Relaxed structures: R3m NiS(02-21) on Cmcm CaAg(001)

2 cells of NiS(02-21) on 3 of CaAg(001), with [10-1-2] along [1-10]; the film is strained by +3.0% and +0.5% in the plane and −1.2% along its normal. The learned potential PET-MAD placed the film on the substrate, for up to three pairs of terminations. DFT then relaxed up to 6 Å on each side of the interface, with the rest of the substrate held and the rest of the film rigid, and the same atoms of each slab alone.

The strained slab of R3m NiS(02-21) alone (30 Ni and 30 S atoms), relaxed in r2SCAN+rVV10:
60
Lattice="-1.9897 5.638 0 -9.9486 -5.638 0 0 0 25.6" pbc="T T F"
S -9.478 -3.244 7.235
S -5.5 2.372 7.228
S -8.879 0.076 7.759
S -2.927 0.053 7.758
Ni -5.076 0.438 7.884
Ni -11.036 0.458 7.884
Ni -8.05 -1.942 8.203
Ni -4.075 3.682 8.193
Ni -7.281 2.052 8.362
Ni -1.302 2.093 8.375
S -5.941 -1.436 8.483
S -1.973 4.224 8.47
Ni -9.38 1.141 9.571
Ni -3.413 1.143 9.558
S -8.141 -2.571 10.322
S -4.162 3.066 10.319
S -7.349 1.225 10.356
S -1.386 1.229 10.354
Ni -6.497 -0.948 10.627
Ni -2.519 4.693 10.622
Ni -10.357 -2.436 10.69
Ni -4.391 -2.435 10.688
S -10.369 -0.204 11.098
S -4.396 -0.204 11.099
Ni -6.443 -3.077 11.953
Ni -2.464 2.563 11.952
S -10.339 -2.947 12.812
S -7.026 -1.063 12.813
S -6.36 2.691 12.812
S -3.047 4.575 12.813
Ni -9.385 -5.026 13.1
Ni -9.302 -0.856 13.101
Ni -3.332 -0.856 13.101
Ni -5.405 0.612 13.1
S -9.317 1.325 13.614
S -3.348 1.325 13.614
Ni -11.346 -1.552 14.355
Ni -5.377 -1.552 14.355
S -9.918 -5.201 15.267
S -9.286 -1.42 15.265
S -3.317 -1.42 15.265
S -5.939 0.436 15.267
Ni -8.361 -3.513 15.592
Ni -8.215 0.616 15.592
Ni -2.246 0.616 15.592
Ni -4.381 2.125 15.592
S -6.284 -2.833 15.927
S -2.305 2.805 15.927
Ni -10.259 -0.014 16.907
Ni -4.29 -0.014 16.907
Ni -7.222 -1.95 17.7
Ni -7.126 2.213 17.695
Ni -1.157 2.213 17.695
Ni -3.242 3.688 17.7
S -8.894 -3.616 17.782
S -8.133 0.073 17.779
S -2.164 0.073 17.779
S -4.915 2.022 17.782
S -11.232 -1.388 18.327
S -5.263 -1.389 18.327
